Relaxed structures: CaPd4In2

The outermost plane of In on both faces of a (100) film of CaPd4In2 was replaced by Ga, Tl or Pb. The film has 28 atoms in its cell. They relaxed, at the in-plane lattice that an earlier step gave it.

A (100) film of CaPd4In2, about 8 Å thick (on the ordered crystal's own axes), relaxed in PBEsol:
28
Lattice="7.9476 0 0 0 8.5401 0 0 0 19.395" pbc="T T F"
In 6.758 0 6.454
In 1.189 4.27 6.454
Pd 1.175 1.393 6.579
Pd 6.773 2.877 6.579
Pd 6.773 5.663 6.579
Pd 1.175 7.147 6.579
Ca 3.974 2.135 7.831
Ca 3.974 6.405 7.831
Pd 6.78 1.397 8.843
Pd 1.167 2.873 8.843
Pd 1.167 5.667 8.843
Pd 6.78 7.143 8.843
In 1.265 0 8.884
In 6.683 4.27 8.884
In 5.239 0 10.511
In 2.709 4.27 10.511
Pd 2.807 1.397 10.552
Pd 5.141 2.873 10.552
Pd 5.141 5.667 10.552
Pd 2.807 7.143 10.552
Ca 0 2.135 11.564
Ca 0 6.405 11.564
Pd 5.149 1.393 12.816
Pd 2.799 2.877 12.816
Pd 2.799 5.663 12.816
Pd 5.149 7.147 12.816
In 2.784 0 12.941
In 5.163 4.27 12.941

A (100) film of CaPd4In2, about 8 Å thick (on the ordered crystal's own axes), relaxed in r2SCAN:
28
Lattice="7.9476 0 0 0 8.5401 0 0 0 19.395" pbc="T T F"
In 6.761 0 6.424
In 1.187 4.27 6.424
Pd 1.198 1.397 6.531
Pd 6.749 2.873 6.531
Pd 6.749 5.667 6.531
Pd 1.198 7.143 6.531
Ca 3.974 2.135 7.798
Ca 3.974 6.405 7.798
Pd 6.771 1.395 8.83
Pd 1.176 2.875 8.83
Pd 1.176 5.665 8.83
Pd 6.771 7.145 8.83
In 1.279 0 8.851
In 6.668 4.27 8.851
In 5.253 0 10.544
In 2.695 4.27 10.544
Pd 2.798 1.395 10.565
Pd 5.15 2.875 10.565
Pd 5.15 5.665 10.565
Pd 2.798 7.145 10.565
Ca 0 2.135 11.597
Ca 0 6.405 11.597
Pd 5.172 1.397 12.864
Pd 2.776 2.873 12.864
Pd 2.776 5.667 12.864
Pd 5.172 7.143 12.864
In 2.787 0 12.971
In 5.161 4.27 12.971

A (100) film of CaPd4In2, about 8 Å thick (on the ordered crystal's own axes), with Ga for the outermost In, relaxed in PBEsol:
28
Lattice="7.9476 0 0 0 8.5401 0 0 0 19.4866" pbc="T T F"
Pd 1.143 1.39 6.619
Pd 6.805 2.88 6.619
Pd 6.805 5.66 6.619
Pd 1.143 7.15 6.619
Ga 6.962 0 6.716
Ga 0.985 4.27 6.716
Ca 3.974 2.135 7.909
Ca 3.974 6.405 7.909
In 1.284 0 8.928
Pd 6.767 1.392 8.86
Pd 1.181 2.878 8.86
In 6.663 4.27 8.928
Pd 1.181 5.662 8.86
Pd 6.767 7.148 8.86
In 5.258 0 10.558
Pd 2.793 1.392 10.626
Pd 5.155 2.878 10.626
In 2.689 4.27 10.558
Pd 5.155 5.662 10.626
Pd 2.793 7.148 10.626
Ca 0 2.135 11.578
Ca 0 6.405 11.578
Ga 2.988 0 12.771
Ga 4.959 4.27 12.771
Pd 5.117 1.39 12.868
Pd 2.831 2.88 12.868
Pd 2.831 5.66 12.868
Pd 5.117 7.15 12.868

A (100) film of CaPd4In2, about 8 Å thick (on the ordered crystal's own axes), with Ga for the outermost In, relaxed in r2SCAN:
28
Lattice="7.9476 0 0 0 8.5401 0 0 0 19.4866" pbc="T T F"
Pd 1.161 1.396 6.572
Pd 6.786 2.874 6.572
Pd 6.786 5.666 6.572
Pd 1.161 7.144 6.572
Ga 6.967 0 6.696
Ga 0.981 4.27 6.696
Ca 3.974 2.135 7.872
Ca 3.974 6.405 7.872
Pd 6.757 1.391 8.848
Pd 1.191 2.879 8.848
Pd 1.191 5.661 8.848
Pd 6.757 7.15 8.848
In 1.3 0 8.896
In 6.647 4.27 8.896
In 5.274 0 10.591
Pd 2.783 1.391 10.639
Pd 5.165 2.879 10.639
In 2.674 4.27 10.591
Pd 5.165 5.661 10.639
Pd 2.783 7.15 10.639
Ca 0 2.135 11.615
Ca 0 6.405 11.615
Ga 2.993 0 12.791
Ga 4.954 4.27 12.791
Pd 5.135 1.396 12.914
Pd 2.813 2.874 12.914
Pd 2.813 5.666 12.914
Pd 5.135 7.144 12.914

A (100) film of CaPd4In2, about 8 Å thick (on the ordered crystal's own axes), with Tl for the outermost In, relaxed in PBEsol:
28
Lattice="7.9476 0 0 0 8.5401 0 0 0 19.4866" pbc="T T F"
Tl 6.654 0 6.393
Tl 1.293 4.27 6.393
Pd 1.167 1.376 6.648
Pd 6.781 2.894 6.648
Pd 6.781 5.646 6.648
Pd 1.167 7.164 6.648
Ca 3.974 2.135 7.89
Ca 3.974 6.405 7.89
Pd 6.79 1.399 8.894
Pd 1.158 2.871 8.894
Pd 1.158 5.669 8.894
Pd 6.79 7.141 8.894
In 1.252 0 8.952
In 6.696 4.27 8.952
In 5.226 0 10.534
In 2.722 4.27 10.534
Pd 2.816 1.399 10.592
Pd 5.132 2.871 10.592
Pd 5.132 5.669 10.592
Pd 2.816 7.141 10.592
Ca 0 2.135 11.597
Ca 0 6.405 11.597
Pd 5.14 1.376 12.839
Pd 2.807 2.894 12.839
Pd 2.807 5.646 12.839
Pd 5.14 7.164 12.839
Tl 2.681 0 13.094
Tl 5.267 4.27 13.094

A (100) film of CaPd4In2, about 8 Å thick (on the ordered crystal's own axes), with Tl for the outermost In, relaxed in r2SCAN:
28
Lattice="7.9476 0 0 0 8.5401 0 0 0 19.4866" pbc="T T F"
Tl 6.655 0 6.341
Tl 1.292 4.27 6.341
Pd 1.198 1.38 6.6
Pd 6.75 2.89 6.6
Pd 6.75 5.65 6.6
Pd 1.198 7.16 6.6
Ca 3.974 2.135 7.864
Ca 3.974 6.405 7.864
In 1.264 0 8.92
Pd 6.781 1.396 8.881
Pd 1.167 2.875 8.881
In 6.684 4.27 8.92
Pd 1.167 5.666 8.881
Pd 6.781 7.145 8.881
In 5.238 0 10.566
Pd 2.807 1.396 10.606
Pd 5.141 2.875 10.606
In 2.71 4.27 10.566
Pd 5.141 5.666 10.606
Pd 2.807 7.145 10.606
Ca 0 2.135 11.623
Ca 0 6.405 11.623
Pd 5.172 1.38 12.887
Pd 2.776 2.89 12.887
Pd 2.776 5.65 12.887
Pd 5.172 7.16 12.887
Tl 2.682 0 13.145
Tl 5.266 4.27 13.145

A (100) film of CaPd4In2, about 8 Å thick (on the ordered crystal's own axes), with Pb for the outermost In, relaxed in PBEsol:
28
Lattice="7.9476 0 0 0 8.5401 0 0 0 19.4866" pbc="T T F"
Pb 6.774 0 6.379
Pb 1.174 4.27 6.379
Pd 1.209 1.394 6.616
Pd 6.739 2.876 6.616
Pd 6.739 5.664 6.616
Pd 1.209 7.147 6.616
Ca 3.974 2.135 7.9
Ca 3.974 6.405 7.9
In 1.26 0 8.93
Pd 6.777 1.403 8.882
Pd 1.17 2.867 8.882
In 6.687 4.27 8.93
Pd 1.17 5.673 8.882
Pd 6.777 7.137 8.882
In 5.234 0 10.557
Pd 2.804 1.403 10.604
Pd 5.144 2.867 10.604
In 2.714 4.27 10.557
Pd 5.144 5.673 10.604
Pd 2.804 7.137 10.604
Ca 0 2.135 11.587
Ca 0 6.405 11.587
Pd 5.182 1.394 12.871
Pd 2.765 2.876 12.871
Pd 2.765 5.664 12.871
Pd 5.182 7.147 12.871
Pb 2.8 0 13.108
Pb 5.147 4.27 13.108

A (100) film of CaPd4In2, about 8 Å thick (on the ordered crystal's own axes), with Pb for the outermost In, relaxed in r2SCAN:
28
Lattice="7.9476 0 0 0 8.5401 0 0 0 19.4866" pbc="T T F"
Pb 6.779 0 6.332
Pb 1.168 4.27 6.332
Pd 1.233 1.398 6.571
Pd 6.715 2.872 6.571
Pd 6.715 5.668 6.571
Pd 1.233 7.143 6.571
Ca 3.974 2.135 7.869
Ca 3.974 6.405 7.869
In 1.272 0 8.898
Pd 6.768 1.4 8.868
Pd 1.18 2.87 8.868
In 6.675 4.27 8.898
Pd 1.18 5.67 8.868
Pd 6.768 7.14 8.868
In 5.246 0 10.588
Pd 2.794 1.4 10.618
Pd 5.154 2.87 10.618
In 2.701 4.27 10.588
Pd 5.154 5.67 10.618
Pd 2.794 7.14 10.618
Ca 0 2.135 11.617
Ca 0 6.405 11.617
Pd 5.206 1.398 12.916
Pd 2.741 2.872 12.916
Pd 2.741 5.668 12.916
Pd 5.206 7.143 12.916
Pb 2.806 0 13.154
Pb 5.142 4.27 13.154
